Relaxed structures: Pm-3m SrTiO3(100) on Pm-3m LaAlO3(100)

4 cells of SrTiO3(100) on 4 of LaAlO3(100), with [001] along [010]; the film is strained by −3.3% and −3.3% in the plane and +2.4% along its normal. The learned potential PET-MAD placed the film on the substrate, for up to three pairs of terminations. DFT then relaxed up to 6 Å on each side of the interface, with the rest of the substrate held and the rest of the film rigid, and the same atoms of each slab alone.

The interface (20 Al, 20 La, 120 O, 20 Sr and 20 Ti atoms), relaxed in r2SCAN+rVV10:
200
Lattice="7.5497 0 0 0 7.5497 0 0 0 51.2" pbc="T T F"
O 5.663 3.775 6.511
O 1.887 1.883 7.817
La 3.934 3.773 7.805
La 7.397 3.777 7.803
O 1.878 5.673 7.817
O 5.656 1.515 7.965
O 5.662 6.032 7.967
La 3.807 -0.001 8.085
La 7.521 7.549 8.085
O 5.663 3.773 9.596
Al 1.887 1.929 9.748
Al 1.886 5.62 9.748
O 1.889 0 9.783
O 0 1.873 9.798
O 3.774 1.874 9.801
Al 5.662 1.863 9.827
O 0 5.674 9.803
O 3.774 5.673 9.798
Al 5.662 5.685 9.827
O 1.887 3.775 9.882
O 5.662 7.548 10.089
La 0.033 0.003 11.72
La 3.739 0.002 11.72
O 1.886 1.855 11.697
O 5.664 2.01 11.698
La 0.015 3.777 11.69
La 3.756 3.777 11.688
O 5.661 5.537 11.698
O 1.888 5.694 11.697
O 1.887 0 13.585
O 5.662 0 13.585
O 0 1.887 13.585
Al 1.887 1.887 13.585
O 3.775 1.887 13.585
Al 5.662 1.887 13.585
O 1.887 3.775 13.585
O 5.662 3.775 13.585
O 0 5.662 13.585
Al 1.887 5.662 13.585
O 3.775 5.662 13.585
Al 5.662 5.662 13.585
La 0 0 15.473
La 3.775 0 15.473
O 1.887 1.887 15.473
O 5.662 1.887 15.473
La 0 3.775 15.473
La 3.775 3.775 15.473
O 1.887 5.662 15.473
O 5.662 5.662 15.473
O 1.887 0 17.36
O 5.662 0 17.36
O 0 1.887 17.36
Al 1.887 1.887 17.36
O 3.775 1.887 17.36
Al 5.662 1.887 17.36
O 1.887 3.775 17.36
O 5.662 3.775 17.36
O 0 5.662 17.36
Al 1.887 5.662 17.36
O 3.775 5.662 17.36
Al 5.662 5.662 17.36
La 0 0 19.248
La 3.775 0 19.248
O 1.887 1.887 19.248
O 5.662 1.887 19.248
La 0 3.775 19.248
La 3.775 3.775 19.248
O 1.887 5.662 19.248
O 5.662 5.662 19.248
O 5.668 3.775 21.04
O 1.894 0 21.096
Al 1.888 1.874 21.12
O 3.778 1.879 21.131
O 7.547 1.867 21.131
O 1.884 3.775 21.142
Al 1.888 5.676 21.12
O 3.778 5.671 21.131
O 7.547 5.683 21.131
Al 5.662 1.914 21.154
Al 5.662 5.636 21.154
O 5.656 0 21.273
La 0.059 0 23.027
La 3.718 0 23.029
O 1.886 1.837 23.003
La 0.069 3.775 22.999
La 3.706 3.775 22.998
O 1.886 5.714 23.003
O 5.662 2.12 23.082
O 5.662 5.431 23.082
O 5.684 0.001 24.783
O 3.829 1.978 24.845
O 7.497 2.014 24.85
O 1.905 3.775 24.807
O 7.496 5.537 24.85
O 3.829 5.574 24.846
O 1.868 0.001 24.861
Al 5.665 1.748 24.928
Al 1.885 1.917 24.939
Al 1.885 5.634 24.939
Al 5.665 5.803 24.928
O 5.661 2.03 26.744
O 5.661 5.522 26.744
Sr 0.037 0.001 26.805
Sr 3.726 0.001 26.787
O 1.893 1.884 26.818
Sr 0.057 3.776 26.832
Sr 3.701 3.776 26.827
O 1.893 5.668 26.818
O 5.403 0.001 28.665
O 2.183 0.001 28.803
O 0.006 1.602 28.78
Ti 1.89 1.883 28.782
Ti 5.666 1.901 28.759
O 3.787 2.163 28.801
O 1.627 3.776 28.804
O 5.965 3.776 28.828
O 3.787 5.389 28.801
Ti 1.89 5.669 28.782
Ti 5.666 5.651 28.759
O 0.005 5.95 28.781
Sr 0.011 0.001 30.8
Sr 3.793 0.001 30.785
O 1.891 1.888 30.777
O 5.671 1.86 30.757
Sr 0.011 3.776 30.806
Sr 3.783 3.776 30.797
O 1.891 5.664 30.777
O 5.671 5.692 30.757
O 1.897 0.001 32.763
O 5.671 0.001 32.763
O 0.009 1.889 32.763
Ti 1.897 1.889 32.763
O 3.784 1.889 32.763
Ti 5.671 1.889 32.763
O 1.897 3.776 32.763
O 5.671 3.776 32.763
O 0.009 5.664 32.763
Ti 1.897 5.664 32.763
O 3.784 5.664 32.763
Ti 5.671 5.664 32.763
Sr 0.009 0.001 34.76
Sr 3.784 0.001 34.76
O 1.897 1.889 34.76
O 5.671 1.889 34.76
Sr 0.009 3.776 34.76
Sr 3.784 3.776 34.76
O 1.897 5.664 34.76
O 5.671 5.664 34.76
O 1.897 0.001 36.757
O 5.671 0.001 36.757
O 0.009 1.889 36.757
Ti 1.897 1.889 36.757
O 3.784 1.889 36.757
Ti 5.671 1.889 36.757
O 1.897 3.776 36.757
O 5.671 3.776 36.757
O 0.009 5.664 36.757
Ti 1.897 5.664 36.757
O 3.784 5.664 36.757
Ti 5.671 5.664 36.757
Sr 0.009 0.001 38.754
Sr 3.784 0.001 38.754
O 1.897 1.889 38.754
O 5.671 1.889 38.754
Sr 0.009 3.776 38.754
Sr 3.784 3.776 38.754
O 1.897 5.664 38.754
O 5.671 5.664 38.754
O 1.906 0.002 40.741
O 5.681 0.002 40.741
O 0.013 1.893 40.742
Ti 1.891 1.887 40.719
O 3.788 1.893 40.742
Ti 5.665 1.887 40.719
O 1.906 3.777 40.741
O 5.681 3.777 40.741
O 0.013 5.667 40.742
Ti 1.891 5.661 40.719
O 3.788 5.667 40.742
Ti 5.665 5.661 40.719
O 1.899 1.888 42.726
O 5.674 1.888 42.726
O 1.899 5.663 42.726
O 5.674 5.663 42.726
Sr 0.008 0 42.812
Sr 3.783 0 42.812
Sr 0.008 3.775 42.812
Sr 3.783 3.775 42.812
Ti 1.893 1.889 44.602
Ti 5.667 1.889 44.602
Ti 1.893 5.664 44.602
Ti 5.667 5.664 44.602
O 1.908 0 44.724
O 5.682 0 44.724
O 0.017 1.887 44.721
O 3.792 1.887 44.721
O 1.908 3.775 44.724
O 5.682 3.775 44.724
O 0.017 5.662 44.721
O 3.792 5.662 44.721

The strained slab of Pm-3m SrTiO3(100) alone (60 O, 20 Sr and 20 Ti atoms), relaxed in r2SCAN+rVV10:
100
Lattice="7.5497 0 0 0 7.5497 0 0 0 32" pbc="T T F"
O 1.898 1.889 7.022
O 5.673 1.891 7.022
O 1.898 5.666 7.022
O 5.673 5.664 7.022
Sr 0.009 0.002 7.131
Sr 3.784 0.001 7.13
Sr 0.009 3.777 7.13
Sr 3.782 3.777 7.131
O 2.218 0.003 9.018
O 5.354 0.003 9.016
O 0.011 1.571 9.017
Ti 1.897 1.889 8.982
Ti 5.671 1.89 8.981
O 3.786 2.21 9.017
O 1.579 3.778 9.016
O 5.993 3.778 9.018
O 3.786 5.346 9.017
Ti 1.896 5.665 8.983
Ti 5.672 5.664 8.981
O 0.011 5.984 9.017
O 1.898 1.891 11.015
O 5.673 1.89 11.015
O 1.898 5.665 11.015
O 5.673 5.665 11.015
Sr 0.009 0.003 11.064
Sr 3.786 0.003 11.065
Sr 0.01 3.777 11.065
Sr 3.785 3.777 11.064
O 1.898 0.003 13.01
O 5.673 0.003 13.01
O 0.011 1.89 13.01
Ti 1.898 1.89 13.01
O 3.785 1.89 13.01
Ti 5.673 1.89 13.01
O 1.898 3.778 13.01
O 5.673 3.778 13.01
O 0.011 5.665 13.01
Ti 1.898 5.665 13.01
O 3.785 5.665 13.01
Ti 5.673 5.665 13.01
Sr 0.011 0.003 15.007
Sr 3.785 0.003 15.007
O 1.898 1.89 15.007
O 5.673 1.89 15.007
Sr 0.011 3.778 15.007
Sr 3.785 3.778 15.007
O 1.898 5.665 15.007
O 5.673 5.665 15.007
O 1.898 0.003 17.004
O 5.673 0.003 17.004
O 0.011 1.89 17.004
Ti 1.898 1.89 17.004
O 3.785 1.89 17.004
Ti 5.673 1.89 17.004
O 1.898 3.778 17.004
O 5.673 3.778 17.004
O 0.011 5.665 17.004
Ti 1.898 5.665 17.004
O 3.785 5.665 17.004
Ti 5.673 5.665 17.004
Sr 0.011 0.003 19.001
Sr 3.785 0.003 19.001
O 1.898 1.89 19.001
O 5.673 1.89 19.001
Sr 0.011 3.778 19.001
Sr 3.785 3.778 19.001
O 1.898 5.665 19.001
O 5.673 5.665 19.001
O 1.907 0.004 20.988
O 5.682 0.004 20.988
O 0.014 1.894 20.988
Ti 1.892 1.888 20.966
O 3.789 1.894 20.988
Ti 5.667 1.888 20.966
O 1.907 3.779 20.988
O 5.682 3.779 20.988
O 0.014 5.669 20.988
Ti 1.892 5.663 20.966
O 3.789 5.669 20.988
Ti 5.667 5.663 20.966
O 1.9 1.89 22.973
O 5.675 1.89 22.973
O 1.9 5.665 22.973
O 5.675 5.665 22.973
Sr 0.009 0.002 23.059
Sr 3.784 0.002 23.059
Sr 0.009 3.777 23.059
Sr 3.784 3.777 23.059
Ti 1.894 1.891 24.849
Ti 5.669 1.891 24.849
Ti 1.894 5.666 24.849
Ti 5.669 5.666 24.849
O 1.909 0.002 24.971
O 5.684 0.002 24.971
O 0.018 1.889 24.967
O 3.793 1.889 24.967
O 1.909 3.777 24.971
O 5.684 3.777 24.971
O 0.018 5.664 24.967
O 3.793 5.664 24.967

The interface (20 Al, 20 La, 120 O, 20 Sr and 20 Ti atoms), relaxed in r2SCAN+rVV10:
200
Lattice="7.5497 0 0 0 7.5497 0 0 0 50.4" pbc="T T F"
O 0.111 2.016 6.642
O 3.663 2.019 6.641
O 0.109 5.532 6.642
O 3.662 5.53 6.641
Al 5.663 1.917 6.696
O 5.663 3.774 6.742
Al 5.663 5.633 6.696
O 5.662 7.549 6.654
Al 1.887 1.713 6.801
Al 1.886 5.838 6.802
O 1.888 0 6.931
La 3.849 0.001 8.523
La 7.475 0.002 8.522
O 5.661 1.831 8.538
O 1.887 2.134 8.546
La 3.841 3.777 8.517
La 7.483 3.776 8.517
O 1.887 5.41 8.545
O 5.661 5.715 8.539
O 1.886 7.548 10.311
Al 1.888 1.913 10.429
O 3.782 1.868 10.426
Al 5.662 1.879 10.447
O 7.543 1.874 10.426
O 5.661 3.774 10.396
Al 1.888 5.634 10.428
O 3.781 5.678 10.426
Al 5.662 5.668 10.447
O 7.543 5.672 10.426
O 5.666 7.549 10.456
O 1.892 3.774 10.562
La 0 0 12.309
La 3.775 0 12.309
O 1.887 1.887 12.309
O 5.662 1.887 12.309
La 0 3.775 12.309
La 3.775 3.775 12.309
O 1.887 5.662 12.309
O 5.662 5.662 12.309
O 1.887 0 14.196
O 5.662 0 14.196
O 0 1.887 14.196
Al 1.887 1.887 14.196
O 3.775 1.887 14.196
Al 5.662 1.887 14.196
O 1.887 3.775 14.196
O 5.662 3.775 14.196
O 0 5.662 14.196
Al 1.887 5.662 14.196
O 3.775 5.662 14.196
Al 5.662 5.662 14.196
La 0 0 16.084
La 3.775 0 16.084
O 1.887 1.887 16.084
O 5.662 1.887 16.084
La 0 3.775 16.084
La 3.775 3.775 16.084
O 1.887 5.662 16.084
O 5.662 5.662 16.084
O 1.887 0 17.971
O 5.662 0 17.971
O 0 1.887 17.971
Al 1.887 1.887 17.971
O 3.775 1.887 17.971
Al 5.662 1.887 17.971
O 1.887 3.775 17.971
O 5.662 3.775 17.971
O 0 5.662 17.971
Al 1.887 5.662 17.971
O 3.775 5.662 17.971
Al 5.662 5.662 17.971
La 0.008 3.776 19.849
La 3.768 3.776 19.842
La 0.005 0.001 19.866
La 3.779 0.001 19.862
O 1.883 1.944 19.859
O 5.663 1.858 19.864
O 1.883 5.605 19.859
O 5.663 5.692 19.864
O 1.956 0.001 21.592
O 5.72 3.776 21.695
O 5.583 0.001 21.803
O 7.542 1.829 21.767
Al 1.883 1.864 21.753
Al 5.666 1.858 21.752
O 3.779 1.951 21.759
O 1.825 3.775 21.813
O 3.778 5.599 21.759
Al 1.883 5.686 21.754
Al 5.665 5.693 21.752
O 7.541 5.722 21.768
La 3.868 3.775 23.516
O 1.871 1.622 23.649
La 7.516 3.775 23.562
O 1.872 5.93 23.649
La 0.056 0 23.746
La 3.7 0.001 23.714
O 5.653 1.939 23.711
O 5.653 5.613 23.711
O 1.967 3.776 24.666
O 5.883 0.002 25.642
O 1.577 0.005 25.72
O 3.733 1.673 25.673
O 7.52 2.203 25.671
O 5.322 3.777 25.701
O 7.521 5.353 25.67
O 3.732 5.882 25.674
Ti 5.644 1.913 25.796
Ti 1.88 2.096 25.776
Ti 1.88 5.451 25.777
Ti 5.644 5.638 25.797
O 1.99 3.776 26.791
Sr 0.006 0.001 27.731
Sr 3.707 0.001 27.748
O 5.656 1.88 27.714
O 5.656 5.671 27.713
O 1.864 1.67 27.866
Sr 7.5 3.775 27.889
O 1.863 5.882 27.865
Sr 3.917 3.775 27.965
O 5.376 0.001 29.787
O 7.521 1.622 29.806
Ti 1.883 1.864 29.764
O 3.788 2.137 29.825
O 1.633 3.776 29.789
O 5.894 3.776 29.821
O 3.788 5.416 29.824
Ti 1.883 5.688 29.763
O 7.521 5.93 29.806
O 2.165 0.001 29.946
Ti 5.66 1.867 29.884
Ti 5.66 5.685 29.884
Sr 3.774 0.002 31.824
Sr 7.549 0.002 31.824
O 1.887 1.889 31.824
O 5.662 1.889 31.824
Sr 3.774 3.776 31.824
Sr 7.549 3.776 31.824
O 1.887 5.664 31.824
O 5.662 5.664 31.824
O 1.887 0.002 33.821
O 5.662 0.002 33.821
Ti 1.887 1.889 33.821
O 3.774 1.889 33.821
Ti 5.662 1.889 33.821
O 7.549 1.889 33.821
O 1.887 3.776 33.821
O 5.662 3.776 33.821
Ti 1.887 5.664 33.821
O 3.774 5.664 33.821
Ti 5.662 5.664 33.821
O 7.549 5.664 33.821
Sr 3.774 0.002 35.818
Sr 7.549 0.002 35.818
O 1.887 1.889 35.818
O 5.662 1.889 35.818
Sr 3.774 3.776 35.818
Sr 7.549 3.776 35.818
O 1.887 5.664 35.818
O 5.662 5.664 35.818
O 1.887 0.002 37.815
O 5.662 0.002 37.815
Ti 1.887 1.889 37.815
O 3.774 1.889 37.815
Ti 5.662 1.889 37.815
O 7.549 1.889 37.815
O 1.887 3.776 37.815
O 5.662 3.776 37.815
Ti 1.887 5.664 37.815
O 3.774 5.664 37.815
Ti 5.662 5.664 37.815
O 7.549 5.664 37.815
Sr 0.001 0.001 39.764
Sr 3.776 0.001 39.764
O 1.887 1.888 39.792
O 5.661 1.888 39.792
Sr 0.001 3.776 39.764
Sr 3.776 3.776 39.764
O 1.887 5.663 39.792
O 5.661 5.663 39.792
O 1.886 0 41.796
O 5.661 0 41.796
Ti 1.887 1.889 41.834
O 3.774 1.886 41.795
Ti 5.662 1.889 41.834
O 7.549 1.886 41.795
O 1.886 3.775 41.796
O 5.661 3.775 41.796
Ti 1.887 5.663 41.834
O 3.774 5.661 41.795
Ti 5.662 5.663 41.834
O 7.549 5.661 41.795
Sr 0.001 0.002 43.623
Sr 3.776 0.002 43.623
Sr 0.001 3.777 43.623
Sr 3.776 3.777 43.623
O 1.886 1.887 43.786
O 5.661 1.887 43.786
O 1.886 5.662 43.786
O 5.661 5.662 43.786

The strained slab of Pm-3m SrTiO3(100) alone (60 O, 20 Sr and 20 Ti atoms), relaxed in r2SCAN+rVV10:
100
Lattice="7.5497 0 0 0 7.5497 0 0 0 32" pbc="T T F"
O 1.841 0.002 7.039
O 5.716 0.002 7.04
O 3.777 1.839 7.044
O 0.003 1.94 7.043
O 1.941 3.777 7.04
O 5.616 3.777 7.04
O 0.003 5.614 7.043
O 3.777 5.715 7.044
Ti 1.887 1.891 7.145
Ti 5.662 1.89 7.145
Ti 1.887 5.665 7.146
Ti 5.662 5.665 7.145
Sr 0 0.003 8.912
Sr 3.776 0.003 8.913
Sr 0.001 3.778 8.913
Sr 3.775 3.778 8.912
O 1.889 1.89 9.029
O 5.664 1.89 9.029
O 1.889 5.665 9.029
O 5.664 5.665 9.029
O 2.196 0.003 11.021
O 5.357 0.003 11.021
O 0.001 1.584 11.021
Ti 1.887 1.891 11.038
Ti 5.662 1.891 11.038
O 3.776 2.196 11.021
O 1.583 3.777 11.021
O 5.97 3.777 11.021
O 3.776 5.359 11.021
Ti 1.887 5.666 11.038
Ti 5.662 5.665 11.038
O 0.001 5.971 11.021
Sr 0.001 0.003 13.017
Sr 3.775 0.003 13.017
O 1.888 1.891 13.017
O 5.663 1.891 13.017
Sr 0.001 3.778 13.017
Sr 3.775 3.778 13.017
O 1.888 5.665 13.017
O 5.663 5.665 13.017
O 1.888 0.003 15.014
O 5.663 0.003 15.014
O 0.001 1.891 15.014
Ti 1.888 1.891 15.014
O 3.775 1.891 15.014
Ti 5.663 1.891 15.014
O 1.888 3.778 15.014
O 5.663 3.778 15.014
O 0.001 5.665 15.014
Ti 1.888 5.665 15.014
O 3.775 5.665 15.014
Ti 5.663 5.665 15.014
Sr 0.001 0.003 17.011
Sr 3.775 0.003 17.011
O 1.888 1.891 17.011
O 5.663 1.891 17.011
Sr 0.001 3.778 17.011
Sr 3.775 3.778 17.011
O 1.888 5.665 17.011
O 5.663 5.665 17.011
O 1.888 0.003 19.008
O 5.663 0.003 19.008
O 0.001 1.891 19.008
Ti 1.888 1.891 19.008
O 3.775 1.891 19.008
Ti 5.663 1.891 19.008
O 1.888 3.778 19.008
O 5.663 3.778 19.008
O 0.001 5.665 19.008
Ti 1.888 5.665 19.008
O 3.775 5.665 19.008
Ti 5.663 5.665 19.008
Sr 0.002 0.003 20.958
Sr 3.777 0.003 20.958
O 1.888 1.89 20.986
O 5.663 1.89 20.986
Sr 0.002 3.778 20.958
Sr 3.777 3.778 20.958
O 1.888 5.665 20.986
O 5.663 5.665 20.986
O 1.887 0.002 22.99
O 5.662 0.002 22.99
O 0 1.888 22.989
Ti 1.888 1.89 23.027
O 3.775 1.888 22.989
Ti 5.663 1.89 23.027
O 1.887 3.776 22.99
O 5.662 3.776 22.99
O 0 5.663 22.989
Ti 1.888 5.665 23.027
O 3.775 5.663 22.989
Ti 5.663 5.665 23.027
Sr 0.002 0.004 24.817
Sr 3.777 0.004 24.817
Sr 0.002 3.778 24.817
Sr 3.777 3.778 24.817
O 1.887 1.889 24.979
O 5.662 1.889 24.979
O 1.887 5.663 24.979
O 5.662 5.663 24.979

The interface (20 Al, 20 La, 120 O, 20 Sr and 20 Ti atoms), relaxed in r2SCAN+rVV10:
200
Lattice="7.5497 0 0 0 7.5497 0 0 0 51.84" pbc="T T F"
O 5.663 3.775 6.708
O 1.887 1.883 8.013
La 3.934 3.773 8.001
La 7.397 3.777 7.999
O 1.878 5.673 8.014
O 5.656 1.515 8.162
O 5.662 6.032 8.163
La 3.807 -0.001 8.281
La 7.521 7.549 8.281
O 5.663 3.773 9.793
Al 1.887 1.929 9.944
Al 1.886 5.62 9.945
O 1.889 0 9.979
O 0 1.873 9.994
O 3.774 1.874 9.997
Al 5.662 1.863 10.023
O 0 5.674 9.999
O 3.774 5.673 9.995
Al 5.662 5.685 10.024
O 1.887 3.775 10.079
O 5.662 7.548 10.285
La 0.033 0.003 11.917
La 3.739 0.002 11.916
O 1.886 1.855 11.893
O 5.664 2.01 11.895
La 0.015 3.777 11.886
La 3.756 3.777 11.885
O 5.661 5.537 11.894
O 1.888 5.694 11.893
O 1.887 0 13.782
O 5.662 0 13.782
O 0 1.887 13.782
Al 1.887 1.887 13.782
O 3.775 1.887 13.782
Al 5.662 1.887 13.782
O 1.887 3.775 13.782
O 5.662 3.775 13.782
O 0 5.662 13.782
Al 1.887 5.662 13.782
O 3.775 5.662 13.782
Al 5.662 5.662 13.782
La 0 0 15.669
La 3.775 0 15.669
O 1.887 1.887 15.669
O 5.662 1.887 15.669
La 0 3.775 15.669
La 3.775 3.775 15.669
O 1.887 5.662 15.669
O 5.662 5.662 15.669
O 1.887 0 17.557
O 5.662 0 17.557
O 0 1.887 17.557
Al 1.887 1.887 17.557
O 3.775 1.887 17.557
Al 5.662 1.887 17.557
O 1.887 3.775 17.557
O 5.662 3.775 17.557
O 0 5.662 17.557
Al 1.887 5.662 17.557
O 3.775 5.662 17.557
Al 5.662 5.662 17.557
La 0 0 19.444
La 3.775 0 19.444
O 1.887 1.887 19.444
O 5.662 1.887 19.444
La 0 3.775 19.444
La 3.775 3.775 19.444
O 1.887 5.662 19.444
O 5.662 5.662 19.444
O 5.663 3.775 21.209
O 1.888 0.001 21.269
Al 1.888 1.882 21.308
O 3.783 1.879 21.349
O 7.544 1.878 21.349
O 1.888 3.776 21.319
Al 1.888 5.669 21.308
Al 5.663 1.92 21.353
Al 5.663 5.63 21.351
O 3.783 5.672 21.35
O 7.543 5.673 21.351
O 5.662 -0.001 21.468
La 0.089 0.001 23.225
La 3.687 0 23.225
O 1.888 1.854 23.179
La 0.077 3.775 23.216
La 3.699 3.775 23.217
O 1.888 5.698 23.18
O 5.663 2.196 23.322
O 5.662 5.347 23.325
O 5.663 0.002 24.704
O 1.888 3.777 24.832
O 1.888 0.005 24.877
Al 5.663 1.686 25.094
Al 1.888 1.896 25.075
Al 1.888 5.643 25.076
Al 5.663 5.861 25.088
O 3.825 1.984 25.182
O 7.501 1.985 25.182
O 3.82 5.607 25.182
O 7.506 5.606 25.182
O 5.663 1.983 26.919
O 5.663 5.621 26.922
O 1.888 1.889 26.972
O 1.888 5.715 26.972
Ti 0.006 2.037 27.233
Ti 3.77 2.037 27.233
Ti 0.004 5.792 27.236
Ti 3.772 5.792 27.235
O 3.84 0.049 27.404
O 7.486 0.049 27.403
O 0.021 3.827 27.469
O 3.755 3.827 27.468
Sr 1.888 0.096 29.16
Sr 5.663 0.09 29.192
O 3.785 1.934 29.215
O 7.542 1.932 29.215
Sr 1.887 3.866 29.192
Sr 5.662 3.87 29.194
O 3.78 5.737 29.215
O 7.547 5.739 29.215
O 0.3 0.071 31.224
O 3.479 0.071 31.223
O 5.664 1.667 31.197
Ti -0.001 1.963 31.209
Ti 3.775 1.964 31.209
O 1.889 2.251 31.184
O 4.068 3.846 31.217
O 7.262 3.846 31.216
O 1.889 5.441 31.192
Ti 0.002 5.743 31.211
Ti 3.772 5.743 31.21
O 5.664 6.024 31.189
Sr 1.889 0.073 33.204
Sr 5.664 0.073 33.204
O 0.001 1.96 33.204
O 3.776 1.96 33.204
Sr 1.889 3.848 33.204
Sr 5.664 3.848 33.204
O 0.001 5.735 33.204
O 3.776 5.735 33.204
O 0.001 0.073 35.201
O 3.776 0.073 35.201
Ti 0.001 1.96 35.201
O 1.889 1.96 35.201
Ti 3.776 1.96 35.201
O 5.664 1.96 35.201
O 0.001 3.848 35.201
O 3.776 3.848 35.201
Ti 0.001 5.735 35.201
O 1.889 5.735 35.201
Ti 3.776 5.735 35.201
O 5.664 5.735 35.201
Sr 1.889 0.073 37.198
Sr 5.664 0.073 37.198
O 0.001 1.96 37.198
O 3.776 1.96 37.198
Sr 1.889 3.848 37.198
Sr 5.664 3.848 37.198
O 0.001 5.735 37.198
O 3.776 5.735 37.198
O 0.001 0.073 39.195
O 3.776 0.073 39.195
Ti 0.001 1.96 39.195
O 1.889 1.96 39.195
Ti 3.776 1.96 39.195
O 5.664 1.96 39.195
O 0.001 3.848 39.195
O 3.776 3.848 39.195
Ti 0.001 5.735 39.195
O 1.889 5.735 39.195
Ti 3.776 5.735 39.195
O 5.664 5.735 39.195
Sr 1.89 0.072 41.144
Sr 5.665 0.072 41.144
Sr 1.89 3.847 41.144
Sr 5.665 3.847 41.144
O 0.001 1.959 41.173
O 3.776 1.959 41.173
O 0.001 5.734 41.173
O 3.776 5.734 41.173
O 0.001 0.071 43.177
O 3.776 0.071 43.177
Ti 0.002 1.96 43.214
O 1.889 1.958 43.176
Ti 3.777 1.96 43.214
O 5.663 1.958 43.176
O 0.001 3.846 43.177
O 3.776 3.846 43.177
Ti 0.002 5.735 43.214
O 1.889 5.732 43.176
Ti 3.777 5.735 43.214
O 5.663 5.732 43.176
Sr 1.891 0.073 45.004
Sr 5.665 0.073 45.004
Sr 1.891 3.848 45.004
Sr 5.665 3.848 45.004
O 0.001 1.958 45.166
O 3.776 1.958 45.166
O 0.001 5.733 45.166
O 3.776 5.733 45.166
